Relaxed structures from a DFT study of Cr on W's site at the 1/2⟨111⟩ edge dislocation in W (Im-3m)

They can include metastable forms and reference structures, such as a clean host or a free molecule. Learned potentials proposed many of the starting structures, and made any amorphous part.

The defect in the dipole's cell (CrW608), relaxed in PBEsol with the first 428 atoms held:
609
Lattice="39.8148 0 0 0.4843 31.2347 -2.5757 0 0 7.7272" pbc="T T T"
W 19.298 15.622 -1.289
W 0.711 15.689 -1.291
W 3.355 15.82 -1.294
W 16.659 15.759 -1.286
W 6.01 15.929 -1.294
W 14.012 15.882 -1.284
W 8.679 15.984 -1.291
W 11.351 15.967 -1.287
W 0.592 20.234 -1.29
W 3.272 20.339 -1.292
W 16.762 20.297 -1.286
W 5.967 20.417 -1.292
W 11.377 20.444 -1.288
W 14.076 20.389 -1.286
W 8.672 20.455 -1.29
W 0.388 24.712 -1.285
W 3.152 24.807 -1.289
W 16.925 24.777 -1.291
W 5.909 24.88 -1.291
W 8.663 24.918 -1.29
W 11.415 24.911 -1.289
W 14.168 24.861 -1.289
W 19.92 29.047 -1.291
W 40.011 29.091 -1.287
W 3.028 29.21 -1.289
W 17.08 29.177 -1.29
W 5.849 29.31 -1.29
W 14.257 29.289 -1.29
W 8.653 29.368 -1.291
W 11.45 29.361 -1.29
W 5.374 9.097 -0.057
W 7.901 9.272 -0.063
W 0.574 0.068 -0.001
W 17.627 0.074 -0.002
W 3.426 0.197 -0.001
W 14.772 0.211 -0.003
W 6.273 0.311 -0.003
W 11.928 0.324 0
W 9.102 0.365 -0.002
W 26.237 4.12 -0.001
W 29.012 4.095 0
W 31.789 4.123 0.001
W 23.455 4.192 0
W 34.573 4.195 0
W 20.657 4.295 0.002
W 37.372 4.295 -0.003
W 0.37 4.408 -0.006
W 17.84 4.415 0.005
W 3.21 4.536 -0.01
W 14.991 4.553 0.006
W 6.105 4.687 -0.01
W 12.079 4.715 -0.001
W 9.093 4.819 0
W 23.569 8.638 -0.002
W 26.292 8.576 -0.002
W 29.019 8.553 -0.001
W 31.748 8.574 0.001
W 34.474 8.634 0.002
W 20.855 8.729 0.001
W 37.193 8.722 -0.002
W 18.154 8.838 0.008
W 39.901 8.827 -0.008
W 2.76 8.949 -0.023
W 15.489 8.968 0.026
W 10.375 9.293 0.041
W 37.052 13.234 0.002
W 21.007 13.252 -0.003
W 18.364 13.384 -0.001
W 39.701 13.363 0
W 2.523 13.502 -0.004
W 15.731 13.528 0.002
W 5.157 13.643 -0.005
W 7.801 13.742 -0.004
W 13.098 13.666 0.002
W 10.452 13.753 0
W 18.472 17.949 0.001
W 39.592 17.923 -0.003
W 2.43 18.047 -0.005
W 5.097 18.148 -0.005
W 15.82 18.071 0.002
W 7.779 18.21 -0.003
W 10.468 18.217 0
W 13.151 18.166 0.002
W 2.308 22.552 -0.002
W 5.031 22.632 -0.004
W 15.933 22.578 -0.001
W 7.758 22.681 -0.003
W 10.486 22.687 -0.001
W 13.212 22.651 0
W 18.875 26.91 -0.005
W 39.164 26.873 0.003
W 2.158 26.983 0
W 16.072 27.02 -0.002
W 4.952 27.076 -0.002
W 7.733 27.134 -0.003
W 10.508 27.145 -0.002
W 13.285 27.104 -0.001
W 21.919 31.124 0
W 36.119 31.087 -0.002
W 38.972 31.217 -0.001
W 12.895 9.13 0.063
W 7.845 6.914 1.249
W 25.276 1.925 1.288
W 28.078 1.872 1.288
W 30.875 1.887 1.288
W 22.458 2.027 1.288
W 33.685 1.962 1.288
W 36.509 2.071 1.286
W 19.623 2.152 1.289
W 39.346 2.193 1.285
W 2.385 2.325 1.284
W 16.77 2.29 1.288
W 13.895 2.44 1.286
W 5.261 2.468 1.286
W 8.141 2.579 1.282
W 11.014 2.568 1.288
W 28.098 6.325 1.287
W 30.85 6.332 1.288
W 22.591 6.436 1.289
W 25.346 6.362 1.287
W 33.605 6.383 1.288
W 19.829 6.534 1.292
W 36.365 6.465 1.286
W 17.058 6.646 1.3
W 39.13 6.564 1.281
W 2.091 6.674 1.271
W 4.908 6.789 1.259
W 14.248 6.765 1.31
W 11.331 6.902 1.325
W 25.418 10.831 1.284
W 28.12 10.79 1.286
W 30.826 10.796 1.288
W 33.528 10.847 1.29
W 22.728 10.913 1.284
W 36.219 10.936 1.29
W 20.054 11.022 1.287
W 38.894 11.047 1.287
W 17.401 11.149 1.293
W 1.731 11.175 1.279
W 4.355 11.326 1.27
W 14.775 11.3 1.302
W 6.958 11.479 1.267
W 9.565 11.543 1.288
W 12.173 11.461 1.306
W 38.766 15.598 1.287
W 1.592 15.734 1.284
W 17.539 15.714 1.289
W 14.896 15.844 1.292
W 4.239 15.86 1.281
W 12.24 15.945 1.29
W 6.899 15.955 1.283
W 9.57 15.986 1.287
W 1.483 20.271 1.284
W 17.653 20.261 1.288
W 4.169 20.369 1.283
W 6.868 20.435 1.285
W 12.278 20.431 1.289
W 14.973 20.361 1.29
W 9.574 20.457 1.287
W 1.309 24.746 1.289
W 17.845 24.745 1.283
W 4.072 24.835 1.286
W 15.086 24.836 1.286
W 6.828 24.898 1.285
W 9.58 24.921 1.286
W 12.332 24.899 1.287
W 38.115 29.006 1.289
W 1.141 29.131 1.288
W 18.025 29.135 1.285
W 3.97 29.246 1.286
W 6.786 29.336 1.285
W 12.383 29.343 1.285
W 15.196 29.255 1.286
W 9.586 29.374 1.285
W 3.644 8.994 2.544
W 6.228 9.16 2.504
W 8.746 9.3 2.54
W 18.579 0.028 2.575
W 1.525 0.112 2.575
W 4.377 0.238 2.574
W 15.724 0.166 2.573
W 7.218 0.338 2.571
W 12.874 0.291 2.574
W 10.042 0.362 2.574
W 27.163 4.106 2.575
W 29.937 4.099 2.576
W 32.716 4.143 2.576
W 24.384 4.164 2.575
W 35.505 4.226 2.575
W 21.591 4.258 2.577
W 38.308 4.331 2.572
W 1.313 4.449 2.568
W 18.781 4.373 2.579
W 15.946 4.505 2.583
W 4.167 4.583 2.566
W 7.089 4.737 2.574
W 13.058 4.661 2.581
W 10.076 4.81 2.566
W 24.476 8.614 2.573
W 27.2 8.563 2.574
W 29.928 8.555 2.576
W 32.656 8.59 2.577
W 21.758 8.696 2.575
W 35.381 8.661 2.577
W 19.052 8.8 2.581
W 38.098 8.755 2.572
W 0.982 8.865 2.564
W 16.375 8.921 2.593
W 13.754 9.07 2.625
W 11.222 9.255 2.642
W 21.891 13.211 2.572
W 19.244 13.339 2.574
W 37.936 13.276 2.577
W 0.766 13.408 2.574
W 16.608 13.479 2.577
W 3.401 13.55 2.571
W 13.976 13.623 2.578
W 6.037 13.683 2.571
W 11.336 13.732 2.577
W 8.685 13.758 2.573
W 0.66 17.966 2.572
W 16.705 18.033 2.577
W 3.317 18.084 2.57
W 14.043 18.138 2.578
W 5.99 18.174 2.571
W 8.675 18.219 2.573
W 11.364 18.205 2.576
W 0.498 22.487 2.577
W 16.838 22.548 2.574
W 3.215 22.581 2.572
W 14.12 22.63 2.576
W 5.939 22.653 2.572
W 8.667 22.688 2.573
W 11.395 22.68 2.575
W 40.102 26.911 2.577
W 3.09 27.016 2.574
W 17.005 26.986 2.572
W 5.88 27.1 2.573
W 8.658 27.144 2.573
W 11.433 27.137 2.574
W 14.212 27.08 2.574
W 22.871 31.078 2.576
W 37.07 31.13 2.574
W 20.015 31.216 2.575
W 3.022 6.712 3.841
W 5.87 6.835 3.829
W 5.223 11.382 3.842
W 7.826 11.514 3.846
W 26.212 1.9 3.864
W 29.01 1.869 3.864
W 31.81 1.906 3.864
W 23.399 1.989 3.863
W 34.625 1.996 3.863
W 20.57 2.109 3.864
W 37.454 2.111 3.861
W 0.48 2.236 3.86
W 17.724 2.243 3.864
W 3.342 2.372 3.86
W 14.856 2.39 3.862
W 6.223 2.512 3.862
W 11.973 2.532 3.86
W 9.099 2.584 3.859
W 26.263 6.345 3.862
W 29.015 6.322 3.863
W 31.768 6.345 3.864
W 23.51 6.408 3.863
W 34.524 6.407 3.863
W 20.75 6.499 3.866
W 37.286 6.497 3.86
W 0.238 6.599 3.854
W 17.984 6.607 3.872
W 15.193 6.724 3.884
W 8.96 6.919 3.85
W 12.319 6.864 3.899
W 26.318 10.813 3.861
W 29.022 10.786 3.862
W 31.728 10.808 3.864
W 23.624 10.882 3.859
W 34.427 10.874 3.866
W 20.943 10.983 3.861
W 37.113 10.971 3.865
W 18.283 11.105 3.866
W 39.78 11.088 3.86
W 2.609 11.222 3.852
W 15.648 11.246 3.874
W 13.041 11.413 3.883
W 10.437 11.53 3.874
W 39.646 15.643 3.862
W 18.419 15.668 3.863
W 2.473 15.778 3.858
W 15.778 15.802 3.867
W 5.124 15.897 3.857
W 13.127 15.916 3.867
W 7.788 15.974 3.86
W 10.46 15.981 3.864
W 2.377 20.306 3.859
W 15.868 20.331 3.865
W 5.068 20.395 3.859
W 7.77 20.447 3.861
W 13.178 20.412 3.865
W 10.476 20.453 3.863
W 2.231 24.778 3.863
W 16.005 24.808 3.861
W 4.99 24.859 3.861
W 7.746 24.911 3.861
W 10.498 24.919 3.862
W 13.25 24.882 3.862
W 39.063 29.049 3.864
W 18.971 29.092 3.86
W 2.086 29.171 3.863
W 16.137 29.217 3.861
W 4.91 29.28 3.861
W 13.319 29.319 3.861
W 7.72 29.356 3.861
W 10.518 29.371 3.861
W 16.676 0.12 5.149
W 5.325 0.277 5.149
W 13.822 0.253 5.149
W 8.161 0.356 5.148
W 36.438 4.259 5.149
W 39.246 4.369 5.146
W 2.259 4.491 5.142
W 5.133 4.634 5.141
W 11.078 4.768 5.137
W 25.384 8.593 5.149
W 39.001 8.79 5.146
W 1.873 8.905 5.135
W 4.513 9.043 5.108
W 7.064 9.223 5.073
W 20.125 13.295 5.148
W 1.645 13.455 5.149
W 4.278 13.598 5.146
W 6.918 13.717 5.147
W 1.544 18.008 5.147
W 4.206 18.118 5.146
W 6.884 18.195 5.147
W 17.742 22.515 5.148
W 4.122 22.608 5.147
W 6.848 22.669 5.148
W 17.939 26.949 5.147
W 6.806 27.119 5.148
W 9.583 27.148 5.149
W 15.141 27.052 5.149
W 39.438 0.025 5.15
W 2.475 0.155 5.151
W 10.984 0.347 5.151
W 25.311 4.14 5.151
W 28.088 4.098 5.151
W 30.863 4.108 5.152
W 22.524 4.224 5.152
W 33.644 4.167 5.151
W 19.72 4.334 5.154
W 16.896 4.459 5.158
W 14.028 4.606 5.156
W 8.095 4.783 5.159
W 28.11 8.556 5.15
W 30.838 8.562 5.152
W 33.565 8.611 5.153
W 22.663 8.666 5.15
W 36.287 8.69 5.151
W 19.952 8.763 5.154
W 17.263 8.878 5.163
W 14.616 9.017 5.187
W 12.057 9.2 5.225
W 9.556 9.3 5.156
W 36.167 13.195 5.154
W 38.819 13.319 5.152
W 17.486 13.431 5.151
W 14.854 13.577 5.154
W 12.218 13.703 5.154
W 9.568 13.762 5.15
W 17.589 17.992 5.153
W 14.932 18.106 5.154
W 9.572 18.221 5.15
W 12.259 18.189 5.153
W 1.403 22.52 5.151
W 15.027 22.606 5.151
W 9.577 22.69 5.15
W 12.304 22.668 5.151
W 1.223 26.947 5.152
W 4.022 27.047 5.15
W 12.358 27.123 5.15
W 35.168 31.045 5.15
W 20.968 31.17 5.151
W 38.021 31.173 5.15
W 27.145 1.883 6.44
W 29.943 1.875 6.44
W 32.746 1.932 6.439
W 24.338 1.955 6.439
W 35.567 2.032 6.438
W 21.515 2.067 6.44
W 18.675 2.197 6.44
W 38.399 2.151 6.436
W 1.431 2.28 6.436
W 15.814 2.339 6.439
W 4.301 2.42 6.437
W 12.933 2.49 6.436
W 7.182 2.55 6.436
W 10.057 2.582 6.439
W 27.181 6.332 6.438
W 29.933 6.325 6.439
W 24.428 6.383 6.439
W 32.686 6.362 6.44
W 35.444 6.435 6.438
W 21.671 6.467 6.441
W 38.208 6.53 6.435
W 1.163 6.636 6.426
W 18.907 6.569 6.446
W 3.961 6.749 6.413
W 6.849 6.882 6.393
W 27.219 10.799 6.437
W 29.924 10.788 6.439
W 32.629 10.825 6.441
W 21.835 10.947 6.436
W 24.52 10.855 6.435
W 35.324 10.903 6.442
W 38.005 11.008 6.439
W 0.849 11.131 6.433
W 19.167 11.063 6.44
W 16.523 11.196 6.447
W 3.483 11.273 6.424
W 6.089 11.435 6.417
W 8.694 11.537 6.429
W 16.128 6.685 6.456
W 13.293 6.811 6.466
W 10.273 6.922 6.451
W 13.906 11.357 6.457
W 11.304 11.501 6.455
W 27.298 19.742 -1.302
W 29.893 19.723 -1.269
W 32.495 19.818 -1.264
W 24.705 19.9 -1.303
W 35.104 19.976 -1.274
W 22.083 20.053 -1.296
W 37.742 20.114 -1.283
W 19.434 20.183 -1.289
W 28.349 24.263 -1.278
W 25.312 24.432 -1.313
W 34.627 24.49 -1.265
W 22.475 24.558 -1.303
W 37.428 24.605 -1.277
W 19.692 24.673 -1.296
W 28.539 28.652 -1.29
W 31.407 28.684 -1.286
W 25.665 28.751 -1.287
W 34.29 28.819 -1.288
W 22.782 28.904 -1.289
W 37.162 28.961 -1.287
W 31.743 24.36 -1.249
W 26.645 22.07 -0.069
W 29.024 13.023 -0.001
W 31.712 13.049 0.002
W 23.664 13.139 -0.004
W 26.338 13.056 -0.004
W 34.39 13.125 0.003
W 26.382 17.545 -0.002
W 29.028 17.484 0
W 31.676 17.529 0.002
W 34.315 17.649 0.003
W 23.747 17.674 -0.004
W 21.114 17.817 -0.001
W 36.949 17.79 0.001
Cr 29.046 21.824 -0.005
W 24.027 22.235 -0.035
W 34.038 22.206 0.04
W 36.706 22.339 0.014
W 21.352 22.368 -0.013
W 18.65 22.48 -0.004
W 39.406 22.451 0.004
W 30.489 26.439 -0.008
W 27.521 26.461 0.008
W 24.571 26.637 -0.005
W 33.456 26.604 0.006
W 36.332 26.749 0.007
W 21.703 26.784 -0.007
W 27.612 30.893 -0.002
W 30.433 30.883 0.001
W 24.774 30.99 0
W 33.267 30.963 0
W 31.434 22.04 0.073
W 25.47 15.33 1.282
W 28.136 15.263 1.286
W 30.808 15.271 1.29
W 33.472 15.348 1.292
W 22.82 15.445 1.283
W 36.122 15.467 1.291
W 20.179 15.578 1.286
W 28.172 19.733 1.266
W 30.768 19.726 1.301
W 25.571 19.844 1.264
W 33.362 19.871 1.304
W 22.96 20.006 1.275
W 35.98 20.024 1.297
W 20.32 20.142 1.283
W 38.627 20.156 1.289
W 29.568 24.256 1.262
W 26.277 24.381 1.255
W 32.711 24.404 1.318
W 23.41 24.517 1.267
W 35.565 24.529 1.305
W 20.616 24.636 1.277
W 38.354 24.642 1.295
W 29.493 28.649 1.289
W 26.626 28.706 1.288
W 32.367 28.725 1.287
W 23.742 28.853 1.288
W 35.25 28.868 1.288
W 20.872 29 1.286
W 27.393 21.994 2.497
W 24.862 22.179 2.529
W 27.232 13.039 2.572
W 29.921 13.025 2.576
W 24.554 13.107 2.572
W 32.606 13.069 2.578
W 35.279 13.159 2.579
W 27.263 17.516 2.571
W 29.911 17.488 2.576
W 24.624 17.627 2.571
W 32.559 17.561 2.579
W 35.192 17.696 2.578
W 21.993 17.77 2.573
W 37.828 17.836 2.575
W 19.355 17.907 2.576
W 29.848 21.93 2.591
W 32.356 22.081 2.639
W 34.941 22.25 2.602
W 22.234 22.325 2.558
W 19.55 22.444 2.569
W 37.607 22.378 2.584
W 28.519 26.418 2.579
W 31.487 26.49 2.568
W 25.542 26.58 2.573
W 22.653 26.738 2.568
W 34.421 26.655 2.581
W 37.28 26.792 2.581
W 19.816 26.869 2.57
W 28.553 30.878 2.576
W 31.376 30.901 2.578
W 25.722 30.951 2.575
W 34.217 31.002 2.575
W 26.431 19.787 3.843
W 23.83 19.95 3.849
W 27.276 24.329 3.833
W 24.353 24.478 3.843
W 26.357 15.302 3.859
W 29.026 15.256 3.863
W 31.697 15.291 3.867
W 23.702 15.403 3.858
W 34.357 15.385 3.868
W 21.059 15.533 3.861
W 37.004 15.51 3.865
W 29.032 19.7 3.862
W 31.634 19.766 3.885
W 34.235 19.919 3.88
W 21.201 20.098 3.857
W 36.861 20.07 3.87
W 18.545 20.223 3.863
W 39.515 20.196 3.863
W 30.728 24.314 3.89
W 33.68 24.451 3.886
W 21.543 24.597 3.851
W 36.499 24.567 3.878
W 18.769 24.709 3.858
W 39.279 24.677 3.868
W 27.585 28.669 3.861
W 30.449 28.657 3.867
W 24.704 28.8 3.865
W 33.327 28.769 3.862
W 36.207 28.916 3.864
W 21.826 28.953 3.862
W 28.127 13.028 5.149
W 25.445 13.079 5.147
W 22.777 13.175 5.147
W 25.501 17.581 5.148
W 22.87 17.722 5.149
W 28.231 21.936 5.127
W 25.72 22.117 5.096
W 23.121 22.28 5.129
W 20.449 22.406 5.143
W 23.609 26.689 5.145
W 20.757 26.828 5.145
W 26.668 30.917 5.15
W 30.817 13.033 5.153
W 33.499 13.096 5.154
W 28.146 17.494 5.151
W 30.794 17.505 5.155
W 33.436 17.605 5.156
W 36.07 17.743 5.154
W 20.235 17.862 5.151
W 38.709 17.881 5.15
W 30.682 21.974 5.228
W 33.207 22.148 5.205
W 35.825 22.295 5.172
W 38.505 22.415 5.158
W 29.499 26.408 5.151
W 26.529 26.518 5.155
W 32.482 26.55 5.154
W 35.38 26.704 5.159
W 38.223 26.833 5.156
W 29.493 30.874 5.151
W 32.32 30.928 5.153
W 23.824 31.032 5.152
W 27.246 15.278 6.436
W 29.917 15.26 6.44
W 32.585 15.316 6.443
W 24.585 15.365 6.434
W 35.24 15.425 6.443
W 21.938 15.488 6.435
W 37.884 15.555 6.44
